Relaxed structures from a DFT study of these cases:
- the etch reaction LaCl3(s) + 3 H2(g) → LaH3(g) + 3 HCl(g) of bulk LaCl3 (P63/m)
- the reaction La* + 3 Cl* + 3 H2(g) → La vacancy + LaH3(g) + 3 HCl(g) at a top La atom (originally bonded to 8 Cl) on LaCl3(10-10)
- a top La atom (originally bonded to 8 Cl) carrying 3 H (the surface has 3 Cl fewer) on LaCl3(10-10)
- a top La atom (originally bonded to 8 Cl) carrying 2 H (the surface has 2 Cl fewer) on LaCl3(10-10)
- the reaction La* + 3 Cl* → La vacancy + LaCl3(g) at a top La atom (originally bonded to 8 Cl) on LaCl3(10-10)
- the reaction LaH2* + Cl* + H2(g) → LaH3* + HCl(g) at a top La atom (originally bonded to 8 Cl) on LaCl3(10-10)
- the reaction LaH3* → La vacancy + LaH3(g) at a top La atom (originally bonded to 8 Cl) on LaCl3(10-10)

They can include metastable forms and reference structures, such as a clean host or a free molecule. Learned potentials proposed many of the starting structures, and made any amorphous part.

A slab (69 Cl, 3 H and 24 La atoms), relaxed in r2SCAN+rVV10 with the first 24 atoms held:
96
Lattice="14.9225 0 0 7.4612 13.1115 0 0 0 32.5" pbc="T T F"
Cl 4.605 1.092 6.001
Cl 12.065 1.092 6
Cl 4.604 5.463 6
Cl 12.065 5.463 6
Cl 12.065 9.834 6
Cl 19.526 9.833 6.001
Cl 1.692 1.092 7.381
Cl 9.152 1.092 7.381
Cl 9.153 5.463 7.381
Cl 16.614 5.463 7.381
Cl 9.153 9.833 7.381
Cl 16.614 9.833 7.381
La 3.735 3.277 7.649
La 11.196 3.277 7.649
La 11.196 7.648 7.649
La 18.657 7.647 7.649
La 11.196 12.018 7.649
La 18.657 12.018 7.649
Cl 6.613 3.278 7.957
Cl 14.074 3.277 7.956
Cl 6.613 7.648 7.957
Cl 14.074 7.648 7.956
Cl 14.074 12.018 7.957
Cl 21.535 12.018 7.956
Cl 4.507 1.092 9.48
Cl 11.946 1.092 9.467
Cl 4.502 5.446 9.486
Cl 11.95 5.474 9.478
Cl 11.963 9.85 9.486
Cl 19.411 9.821 9.478
La 7.454 1.092 9.778
La 14.878 1.092 9.753
La 7.436 5.443 9.787
La 14.877 5.465 9.758
La 7.416 9.831 9.758
La 14.897 9.853 9.787
Cl 1.924 3.276 9.979
Cl 9.414 3.281 9.972
Cl 9.386 7.648 9.991
Cl 16.847 7.648 9.991
Cl 9.385 12.019 9.98
Cl 16.875 12.015 9.972
Cl 13.689 3.274 11.326
Cl 21.151 12.022 11.327
Cl 6.341 3.229 11.403
Cl 6.244 7.617 11.366
Cl 13.705 7.679 11.366
Cl 13.802 12.067 11.403
Cl 1.034 1.092 12.484
Cl 8.82 1.092 12.536
Cl 8.615 5.413 12.533
Cl 15.951 5.439 12.482
Cl 8.49 9.857 12.482
Cl 16.075 9.882 12.533
Cl 12.687 1.092 13.712
Cl 12.741 5.396 13.785
Cl 20.202 9.9 13.784
Cl 5.534 1.092 13.878
Cl 5.433 5.406 13.877
Cl 12.894 9.889 13.878
La 14.754 3.255 14.064
La 14.783 7.637 14.064
La 7.322 7.659 14.063
La 7.293 12.041 14.063
La 7.534 3.199 14.166
La 14.995 12.098 14.166
Cl 2.827 3.254 14.349
Cl 17.714 7.614 14.324
Cl 10.253 7.681 14.323
Cl 10.288 12.042 14.349
H 9.895 3.252 14.775
H 17.355 12.047 14.774
H 8.346 1.093 15.278
La 10.673 1.091 15.849
Cl 0.645 1.092 15.876
Cl 15.588 5.413 15.867
Cl 8.109 5.502 15.895
Cl 15.571 9.794 15.894
Cl 8.127 9.883 15.866
La 10.919 5.369 16.075
La 3.597 5.466 16.15
La 18.38 9.923 16.076
La 3.621 1.092 16.157
La 11.057 9.829 16.15
Cl 12.857 3.203 16.323
Cl 20.318 12.092 16.323
Cl 13.04 7.578 16.387
Cl 5.579 7.717 16.386
Cl 5.723 3.179 16.48
Cl 13.185 12.118 16.481
Cl 9.878 3.146 17.643
Cl 17.339 12.149 17.642
Cl 2.763 3.287 17.805
Cl 10.158 7.614 17.757
Cl 17.62 7.684 17.758
Cl 10.224 12.009 17.806

A slab (69 Cl and 23 La atoms), relaxed in r2SCAN+rVV10 with the first 24 atoms held:
92
Lattice="14.9225 0 0 7.4612 13.1115 0 0 0 32.5" pbc="T T F"
Cl 4.605 1.092 6.001
Cl 12.065 1.092 6
Cl 4.604 5.463 6
Cl 12.065 5.463 6
Cl 12.065 9.834 6
Cl 19.526 9.833 6.001
Cl 1.692 1.092 7.381
Cl 9.152 1.092 7.381
Cl 9.153 5.463 7.381
Cl 16.614 5.463 7.381
Cl 9.153 9.833 7.381
Cl 16.614 9.833 7.381
La 3.735 3.277 7.649
La 11.196 3.277 7.649
La 11.196 7.648 7.649
La 18.657 7.647 7.649
La 11.196 12.018 7.649
La 18.657 12.018 7.649
Cl 6.613 3.278 7.957
Cl 14.074 3.277 7.956
Cl 6.613 7.648 7.957
Cl 14.074 7.648 7.956
Cl 14.074 12.018 7.957
Cl 21.535 12.018 7.956
Cl 4.514 1.092 9.484
Cl 11.944 1.093 9.463
Cl 4.501 5.46 9.481
Cl 11.949 5.465 9.487
Cl 11.963 9.834 9.48
Cl 19.41 9.83 9.485
La 7.434 5.466 9.746
La 14.897 9.83 9.747
La 7.443 1.092 9.783
La 14.883 1.093 9.808
La 14.879 5.432 9.774
La 7.418 9.864 9.774
Cl 1.94 3.267 9.982
Cl 9.395 3.276 9.982
Cl 16.852 7.63 9.977
Cl 9.39 7.664 9.978
Cl 9.401 12.03 9.982
Cl 16.857 12.021 9.98
Cl 13.704 3.236 11.372
Cl 6.283 3.282 11.365
Cl 6.278 7.634 11.35
Cl 13.742 7.662 11.351
Cl 13.745 12.012 11.365
Cl 21.164 12.058 11.372
Cl 16.004 5.367 12.481
Cl 8.666 5.469 12.477
Cl 16.133 9.82 12.477
Cl 8.544 9.927 12.481
Cl 1.089 1.091 12.556
Cl 8.628 1.095 12.567
Cl 12.843 5.434 13.716
Cl 20.306 9.858 13.715
Cl 5.479 5.467 13.822
Cl 12.943 9.826 13.825
Cl 5.617 1.09 13.972
La 7.456 3.382 14.041
La 14.908 7.577 14.024
La 7.448 7.717 14.024
La 14.923 11.914 14.038
Cl 12.917 1.09 14.052
La 14.743 3.206 14.206
Cl 17.846 7.545 14.241
Cl 10.386 7.752 14.24
La 7.28 12.084 14.209
Cl 2.902 3.227 14.408
Cl 10.363 12.069 14.411
Cl 10.034 3.067 15.02
Cl 17.5 12.229 15.016
Cl 15.743 5.469 15.874
Cl 8.226 5.628 15.89
Cl 15.685 9.668 15.893
Cl 8.283 9.825 15.875
Cl 0.759 1.091 16.05
La 11.12 5.56 15.979
La 18.582 9.737 15.977
La 3.683 1.093 16.214
La 3.697 5.431 16.155
La 11.161 9.864 16.158
Cl 13.165 7.629 16.362
Cl 5.703 7.665 16.363
Cl 5.851 3.235 16.475
Cl 13.313 12.064 16.47
Cl 13.041 3.675 16.608
Cl 20.503 11.621 16.611
Cl 17.764 7.617 17.776
Cl 10.305 7.672 17.775
Cl 2.917 3.296 17.879
Cl 10.374 12 17.877

A slab (69 Cl and 23 La atoms), relaxed in r2SCAN+rVV10 with the first 24 atoms held:
92
Lattice="14.9225 0 0 7.4612 13.1115 0 0 0 32.5" pbc="T T F"
Cl 4.605 1.092 6.001
Cl 12.065 1.092 6
Cl 4.604 5.463 6
Cl 12.065 5.463 6
Cl 12.065 9.834 6
Cl 19.526 9.833 6.001
Cl 1.692 1.092 7.381
Cl 9.152 1.092 7.381
Cl 9.153 5.463 7.381
Cl 16.614 5.463 7.381
Cl 9.153 9.833 7.381
Cl 16.614 9.833 7.381
La 3.735 3.277 7.649
La 11.196 3.277 7.649
La 11.196 7.648 7.649
La 18.657 7.647 7.649
La 11.196 12.018 7.649
La 18.657 12.018 7.649
Cl 6.613 3.278 7.957
Cl 14.074 3.277 7.956
Cl 6.613 7.648 7.957
Cl 14.074 7.648 7.956
Cl 14.074 12.018 7.957
Cl 21.535 12.018 7.956
Cl 4.505 1.094 9.484
Cl 11.953 1.093 9.472
Cl 4.499 5.448 9.481
Cl 11.959 5.468 9.49
Cl 11.961 9.845 9.487
Cl 19.42 9.826 9.49
La 7.431 5.458 9.739
La 7.438 1.082 9.76
La 14.888 1.094 9.805
La 14.887 5.447 9.779
La 7.414 9.848 9.771
La 14.893 9.847 9.769
Cl 1.934 3.269 9.984
Cl 9.406 3.279 9.966
Cl 16.856 7.641 9.979
Cl 9.386 7.664 9.96
Cl 9.393 12.026 9.985
Cl 16.867 12.009 9.953
Cl 6.343 3.261 11.374
Cl 13.716 3.251 11.395
Cl 6.248 7.589 11.378
Cl 13.752 7.676 11.358
Cl 13.778 12.055 11.414
Cl 21.186 12.051 11.389
Cl 8.734 1.037 12.438
Cl 8.668 5.508 12.415
Cl 16.055 5.408 12.494
Cl 8.558 9.849 12.456
Cl 16.104 9.871 12.474
Cl 1.131 1.105 12.565
Cl 20.416 9.802 13.724
Cl 12.999 5.538 13.75
Cl 5.492 1.198 13.913
Cl 13.011 9.877 13.865
La 7.745 3.22 13.984
Cl 5.583 5.249 13.977
La 7.492 7.621 14.015
La 14.959 7.683 14.019
Cl 13.008 1.073 14.075
La 14.772 3.232 14.185
Cl 17.917 7.62 14.18
Cl 10.423 7.685 14.221
La 7.324 12.047 14.183
La 15.017 12.092 14.163
Cl 10.497 3.372 14.338
Cl 10.35 11.952 14.303
Cl 2.833 3.256 14.533
Cl 17.799 12.037 14.575
Cl 8.298 9.749 15.843
Cl 8.104 1.266 15.927
Cl 8.305 5.38 15.932
Cl 15.777 5.538 15.929
Cl 15.777 9.794 15.941
La 11.217 5.534 15.968
La 18.678 9.796 15.96
La 3.658 0.898 16.08
Cl 0.805 1.087 16.087
La 3.676 5.588 16.075
La 11.166 9.785 16.136
Cl 5.763 7.623 16.364
Cl 13.219 7.67 16.394
Cl 13.186 11.975 16.48
Cl 13.115 3.638 16.624
Cl 20.598 11.647 16.627
Cl 4.597 3.257 17.437
Cl 10.308 7.605 17.762
Cl 17.811 7.687 17.778
Cl 10.27 11.923 17.82

A slab (69 Cl and 23 La atoms), relaxed in r2SCAN+rVV10 with the first 24 atoms held:
92
Lattice="14.9225 0 0 7.4612 13.1115 0 0 0 32.5" pbc="T T F"
Cl 4.605 1.092 6.001
Cl 12.065 1.092 6
Cl 4.604 5.463 6
Cl 12.065 5.463 6
Cl 12.065 9.834 6
Cl 19.526 9.833 6.001
Cl 1.692 1.092 7.381
Cl 9.152 1.092 7.381
Cl 9.153 5.463 7.381
Cl 16.614 5.463 7.381
Cl 9.153 9.833 7.381
Cl 16.614 9.833 7.381
La 3.735 3.277 7.649
La 11.196 3.277 7.649
La 11.196 7.648 7.649
La 18.657 7.647 7.649
La 11.196 12.018 7.649
La 18.657 12.018 7.649
Cl 6.613 3.278 7.957
Cl 14.074 3.277 7.956
Cl 6.613 7.648 7.957
Cl 14.074 7.648 7.956
Cl 14.074 12.018 7.957
Cl 21.535 12.018 7.956
Cl 4.495 1.083 9.48
Cl 11.954 1.089 9.481
Cl 4.497 5.458 9.48
Cl 11.957 5.472 9.483
Cl 19.434 9.816 9.499
Cl 11.956 9.859 9.486
La 7.44 1.089 9.763
La 14.857 1.09 9.775
La 7.45 5.442 9.758
La 14.876 5.475 9.768
La 7.426 9.827 9.783
La 14.9 9.852 9.773
Cl 9.412 3.274 9.936
Cl 1.901 3.257 9.997
Cl 9.41 7.643 9.969
Cl 16.859 7.645 9.957
Cl 9.363 12.042 9.994
Cl 16.887 12.024 9.96
Cl 6.273 3.266 11.344
Cl 13.651 3.286 11.418
Cl 6.374 7.563 11.39
Cl 13.754 7.706 11.358
Cl 13.837 12.057 11.399
Cl 21.146 12.021 11.456
Cl 8.732 1.183 12.434
Cl 16.065 5.495 12.441
Cl 16.148 9.841 12.448
Cl 8.743 5.318 12.483
Cl 8.652 9.82 12.456
Cl 0.898 1.093 12.56
Cl 5.608 9.64 13.738
Cl 5.49 1.064 13.838
Cl 13.01 5.69 13.829
Cl 5.579 5.423 13.879
Cl 13.08 9.97 13.883
La 7.399 3.187 14.066
La 14.853 3.402 14.077
La 7.658 7.527 14.082
La 14.974 7.755 14.066
La 15.145 12.118 14.141
La 7.448 11.881 14.171
Cl 2.902 3.285 14.323
Cl 17.904 7.537 14.27
Cl 10.511 7.74 14.345
Cl 10.351 12.063 14.32
Cl 17.983 11.921 14.353
Cl 12.456 2.939 15.41
Cl 15.545 1.126 15.838
Cl 8.45 1.246 15.754
Cl 8.649 5.174 15.827
Cl 15.682 5.47 15.915
La 18.772 9.708 15.94
Cl 8.337 9.771 15.866
Cl 15.897 9.903 15.952
La 3.636 1.112 16.153
La 3.709 5.409 16.183
La 11.238 9.927 16.176
La 11.509 5.638 16.353
Cl 5.879 7.504 16.408
Cl 5.715 3.259 16.477
Cl 13.355 7.882 16.5
Cl 20.63 11.736 16.461
Cl 13.239 12.135 16.478
Cl 2.768 3.262 17.807
Cl 17.859 7.642 17.753
Cl 10.346 7.86 17.815
Cl 10.24 12.089 17.789
Cl 12.346 4.792 18.613

A molecule (3 H and 1 La atoms), relaxed in r2SCAN+rVV10:
4
pbc="F F F"
La 0.317 0.327 0.108
H -1.481 0.872 1.027
H 1.031 -1.497 0.839
H 0.134 0.298 -1.974

A slab (69 Cl and 23 La atoms), relaxed in r2SCAN+rVV10 with the first 24 atoms held:
92
Lattice="14.9225 0 0 7.4612 13.1115 0 0 0 32.5" pbc="T T F"
Cl 4.605 1.092 6.001
Cl 12.065 1.092 6
Cl 4.604 5.463 6
Cl 12.065 5.463 6
Cl 12.065 9.834 6
Cl 19.526 9.833 6.001
Cl 1.692 1.092 7.381
Cl 9.152 1.092 7.381
Cl 9.153 5.463 7.381
Cl 16.614 5.463 7.381
Cl 9.153 9.833 7.381
Cl 16.614 9.833 7.381
La 3.735 3.277 7.649
La 11.196 3.277 7.649
La 11.196 7.648 7.649
La 18.657 7.647 7.649
La 11.196 12.018 7.649
La 18.657 12.018 7.649
Cl 6.613 3.278 7.957
Cl 14.074 3.277 7.956
Cl 6.613 7.648 7.957
Cl 14.074 7.648 7.956
Cl 14.074 12.018 7.957
Cl 21.535 12.018 7.956
Cl 4.512 1.092 9.484
Cl 11.944 1.092 9.462
Cl 4.5 5.462 9.48
Cl 11.949 5.466 9.486
Cl 11.962 9.834 9.481
Cl 19.41 9.83 9.486
La 7.434 5.466 9.746
La 14.895 9.829 9.746
La 7.443 1.092 9.783
La 14.884 1.092 9.808
La 14.88 5.431 9.774
La 7.418 9.864 9.774
Cl 1.939 3.266 9.981
Cl 9.395 3.275 9.98
Cl 16.852 7.631 9.979
Cl 9.39 7.665 9.978
Cl 9.4 12.03 9.98
Cl 16.856 12.021 9.981
Cl 13.706 3.237 11.374
Cl 6.284 3.283 11.365
Cl 6.282 7.634 11.353
Cl 13.743 7.661 11.353
Cl 13.745 12.013 11.365
Cl 21.167 12.058 11.374
Cl 16.002 5.369 12.482
Cl 8.668 5.471 12.478
Cl 16.129 9.824 12.478
Cl 8.542 9.927 12.481
Cl 1.087 1.092 12.555
Cl 8.627 1.093 12.564
Cl 12.842 5.435 13.716
Cl 20.305 9.86 13.717
Cl 5.481 5.467 13.827
Cl 12.943 9.829 13.827
Cl 5.619 1.092 13.97
La 7.46 3.38 14.04
La 14.908 7.58 14.026
La 7.447 7.718 14.026
La 14.921 11.917 14.041
Cl 12.918 1.091 14.052
La 14.741 3.21 14.211
Cl 17.845 7.546 14.241
Cl 10.384 7.75 14.241
La 7.283 12.087 14.209
Cl 2.902 3.228 14.409
Cl 10.364 12.069 14.408
Cl 10.037 3.065 15.015
Cl 17.499 12.23 15.012
Cl 15.741 5.471 15.876
Cl 8.221 5.626 15.895
Cl 15.682 9.671 15.895
Cl 8.28 9.827 15.875
Cl 0.757 1.091 16.048
La 11.118 5.559 15.977
La 18.581 9.738 15.978
La 3.683 1.093 16.216
La 3.694 5.433 16.157
La 11.155 9.864 16.158
Cl 13.161 7.629 16.36
Cl 5.701 7.666 16.36
Cl 5.849 3.233 16.468
Cl 13.31 12.064 16.469
Cl 13.039 3.673 16.612
Cl 20.499 11.621 16.615
Cl 17.765 7.625 17.778
Cl 10.302 7.672 17.778
Cl 2.916 3.295 17.881
Cl 10.377 11.999 17.881

A slab (69 Cl and 23 La atoms), relaxed in r2SCAN+rVV10 with the first 24 atoms held:
92
Lattice="14.9225 0 0 7.4612 13.1115 0 0 0 32.5" pbc="T T F"
Cl 4.605 1.092 6.001
Cl 12.065 1.092 6
Cl 4.604 5.463 6
Cl 12.065 5.463 6
Cl 12.065 9.834 6
Cl 19.526 9.833 6.001
Cl 1.692 1.092 7.381
Cl 9.152 1.092 7.381
Cl 9.153 5.463 7.381
Cl 16.614 5.463 7.381
Cl 9.153 9.833 7.381
Cl 16.614 9.833 7.381
La 3.735 3.277 7.649
La 11.196 3.277 7.649
La 11.196 7.648 7.649
La 18.657 7.647 7.649
La 11.196 12.018 7.649
La 18.657 12.018 7.649
Cl 6.613 3.278 7.957
Cl 14.074 3.277 7.956
Cl 6.613 7.648 7.957
Cl 14.074 7.648 7.956
Cl 14.074 12.018 7.957
Cl 21.535 12.018 7.956
Cl 4.5 1.082 9.479
Cl 11.949 1.094 9.472
Cl 4.501 5.466 9.478
Cl 11.951 5.47 9.482
Cl 11.96 9.849 9.488
Cl 19.424 9.815 9.493
La 7.444 5.452 9.749
La 7.438 1.086 9.759
La 14.876 1.095 9.801
La 14.876 5.453 9.769
La 7.428 9.848 9.779
La 14.892 9.842 9.768
Cl 9.399 3.283 9.949
Cl 1.927 3.276 9.985
Cl 9.401 7.647 9.984
Cl 16.846 7.634 9.978
Cl 9.386 12.031 9.982
Cl 16.874 12.015 9.969
Cl 6.25 3.271 11.334
Cl 13.688 3.276 11.38
Cl 6.33 7.587 11.378
Cl 13.715 7.677 11.374
Cl 13.816 12.05 11.402
Cl 21.165 12.032 11.387
Cl 8.694 1.18 12.444
Cl 1.07 1.109 12.534
Cl 8.694 5.353 12.511
Cl 15.973 5.426 12.489
Cl 16.093 9.821 12.461
Cl 8.581 9.879 12.479
Cl 20.445 9.722 13.738
Cl 5.442 1.069 13.843
Cl 12.85 5.525 13.809
Cl 5.53 5.44 13.861
Cl 13.017 9.951 13.898
Cl 12.91 1.129 14.007
La 7.335 3.192 14.036
La 7.546 7.622 14.035
La 14.938 7.691 14.026
La 15.085 12.104 14.139
La 14.735 3.236 14.166
Cl 17.862 7.542 14.247
La 7.269 12.078 14.184
Cl 10.459 7.779 14.311
Cl 2.843 3.279 14.373
Cl 17.872 11.899 14.416
Cl 10.3 12.103 14.386
Cl 8.403 1.277 15.745
Cl 8.594 5.207 15.842
Cl 15.662 5.497 15.886
Cl 8.299 9.812 15.861
Cl 15.807 9.832 15.941
Cl 0.709 1.131 16.009
La 18.7 9.705 15.961
La 3.632 1.145 16.193
La 3.658 5.425 16.162
La 11.343 5.82 16.185
La 11.165 10.019 16.161
Cl 5.83 7.525 16.388
Cl 5.698 3.295 16.471
Cl 13.274 7.845 16.483
Cl 13.223 12.132 16.491
Cl 12.803 3.561 16.554
Cl 20.545 11.653 16.606
Cl 17.819 7.628 17.78
Cl 2.785 3.314 17.868
Cl 10.334 7.821 17.872
Cl 10.279 12.088 17.878

A slab (69 Cl and 23 La atoms), relaxed in r2SCAN+rVV10 with the first 24 atoms held:
92
Lattice="14.9225 0 0 7.4612 13.1115 0 0 0 32.5" pbc="T T F"
Cl 4.605 1.092 6.001
Cl 12.065 1.092 6
Cl 4.604 5.463 6
Cl 12.065 5.463 6
Cl 12.065 9.834 6
Cl 19.526 9.833 6.001
Cl 1.692 1.092 7.381
Cl 9.152 1.092 7.381
Cl 9.153 5.463 7.381
Cl 16.614 5.463 7.381
Cl 9.153 9.833 7.381
Cl 16.614 9.833 7.381
La 3.735 3.277 7.649
La 11.196 3.277 7.649
La 11.196 7.648 7.649
La 18.657 7.647 7.649
La 11.196 12.018 7.649
La 18.657 12.018 7.649
Cl 6.613 3.278 7.957
Cl 14.074 3.277 7.956
Cl 6.613 7.648 7.957
Cl 14.074 7.648 7.956
Cl 14.074 12.018 7.957
Cl 21.535 12.018 7.956
Cl 4.504 1.09 9.483
Cl 11.955 1.093 9.472
Cl 4.5 5.451 9.487
Cl 11.957 5.47 9.491
Cl 11.957 9.846 9.482
Cl 19.418 9.826 9.49
La 14.891 9.839 9.739
La 7.438 1.101 9.76
La 14.889 1.09 9.806
La 7.431 5.449 9.768
La 14.875 5.447 9.771
La 7.426 9.849 9.778
Cl 1.93 3.27 9.983
Cl 9.405 3.287 9.954
Cl 16.845 7.631 9.96
Cl 9.393 7.655 9.98
Cl 9.394 12.026 9.982
Cl 16.868 12.017 9.964
Cl 6.313 3.241 11.411
Cl 13.725 3.245 11.39
Cl 6.29 7.62 11.359
Cl 13.711 7.707 11.381
Cl 13.803 12.034 11.374
Cl 21.179 12.043 11.396
Cl 8.732 1.146 12.437
Cl 16.13 9.79 12.417
Cl 8.642 5.424 12.474
Cl 16.019 5.448 12.456
Cl 8.59 9.888 12.495
Cl 1.129 1.081 12.563
Cl 12.949 5.492 13.727
Cl 20.455 9.758 13.752
Cl 5.487 0.987 13.907
Cl 5.547 5.419 13.864
La 7.496 7.612 14.018
La 14.952 7.675 14.015
Cl 13.044 10.047 13.981
La 15.204 12.078 13.985
Cl 13.005 1.111 14.072
La 7.548 3.205 14.159
La 14.786 3.249 14.181
Cl 17.881 7.61 14.228
Cl 10.455 7.675 14.179
La 7.309 12.063 14.188
Cl 2.887 3.344 14.304
Cl 17.953 11.927 14.352
Cl 10.291 12.039 14.534
Cl 10.329 3.256 14.579
Cl 15.758 5.545 15.843
Cl 8.095 0.925 15.926
Cl 8.312 5.501 15.939
Cl 8.316 9.755 15.929
Cl 15.763 9.917 15.935
La 11.212 5.497 15.959
La 18.68 9.759 15.972
Cl 0.802 1.099 16.08
La 3.658 1.284 16.08
La 3.701 5.507 16.138
La 11.135 9.706 16.078
Cl 5.756 7.623 16.393
Cl 13.222 7.673 16.36
Cl 5.721 3.322 16.479
Cl 13.133 3.651 16.629
Cl 20.584 11.65 16.632
Cl 12.061 12.038 17.439
Cl 2.801 3.365 17.822
Cl 10.347 7.602 17.781
Cl 17.768 7.686 17.769

A slab (69 Cl and 23 La atoms), relaxed in r2SCAN+rVV10 with the first 24 atoms held:
92
Lattice="14.9225 0 0 7.4612 13.1115 0 0 0 32.5" pbc="T T F"
Cl 4.605 1.092 6.001
Cl 12.065 1.092 6
Cl 4.604 5.463 6
Cl 12.065 5.463 6
Cl 12.065 9.834 6
Cl 19.526 9.833 6.001
Cl 1.692 1.092 7.381
Cl 9.152 1.092 7.381
Cl 9.153 5.463 7.381
Cl 16.614 5.463 7.381
Cl 9.153 9.833 7.381
Cl 16.614 9.833 7.381
La 3.735 3.277 7.649
La 11.196 3.277 7.649
La 11.196 7.648 7.649
La 18.657 7.647 7.649
La 11.196 12.018 7.649
La 18.657 12.018 7.649
Cl 6.613 3.278 7.957
Cl 14.074 3.277 7.956
Cl 6.613 7.648 7.957
Cl 14.074 7.648 7.956
Cl 14.074 12.018 7.957
Cl 21.535 12.018 7.956
Cl 4.512 1.092 9.484
Cl 11.944 1.092 9.463
Cl 4.5 5.462 9.481
Cl 11.949 5.466 9.485
Cl 11.962 9.834 9.481
Cl 19.41 9.83 9.485
La 7.434 5.467 9.746
La 14.895 9.829 9.746
La 7.443 1.092 9.783
La 14.885 1.092 9.808
La 14.88 5.432 9.774
La 7.418 9.864 9.774
Cl 1.939 3.266 9.981
Cl 9.395 3.275 9.98
Cl 16.851 7.631 9.978
Cl 9.39 7.665 9.978
Cl 9.401 12.03 9.981
Cl 16.856 12.021 9.98
Cl 13.706 3.238 11.373
Cl 6.285 3.283 11.365
Cl 6.282 7.634 11.353
Cl 13.743 7.661 11.353
Cl 13.745 12.014 11.366
Cl 21.166 12.058 11.374
Cl 16.002 5.37 12.482
Cl 8.668 5.47 12.478
Cl 16.13 9.825 12.478
Cl 8.541 9.927 12.482
Cl 1.086 1.092 12.556
Cl 8.627 1.092 12.564
Cl 12.842 5.435 13.716
Cl 20.303 9.859 13.716
Cl 5.481 5.466 13.827
Cl 12.943 9.829 13.826
Cl 5.619 1.093 13.972
La 7.46 3.379 14.041
La 14.909 7.579 14.025
La 7.447 7.717 14.026
La 14.921 11.916 14.041
Cl 12.917 1.092 14.051
La 14.741 3.209 14.211
Cl 17.845 7.546 14.241
Cl 10.384 7.75 14.239
La 7.279 12.086 14.21
Cl 2.901 3.227 14.409
Cl 10.363 12.069 14.409
Cl 10.038 3.064 15.019
Cl 17.499 12.23 15.016
Cl 15.742 5.47 15.875
Cl 8.222 5.626 15.894
Cl 15.682 9.67 15.894
Cl 8.281 9.826 15.875
Cl 0.756 1.092 16.048
La 11.118 5.559 15.976
La 18.58 9.737 15.978
La 3.68 1.092 16.216
La 3.695 5.431 16.158
La 11.156 9.865 16.158
Cl 13.162 7.629 16.359
Cl 5.701 7.666 16.361
Cl 5.848 3.234 16.47
Cl 13.308 12.061 16.469
Cl 13.041 3.675 16.612
Cl 20.5 11.622 16.612
Cl 17.765 7.623 17.779
Cl 10.304 7.672 17.777
Cl 2.914 3.295 17.881
Cl 10.376 12.001 17.881
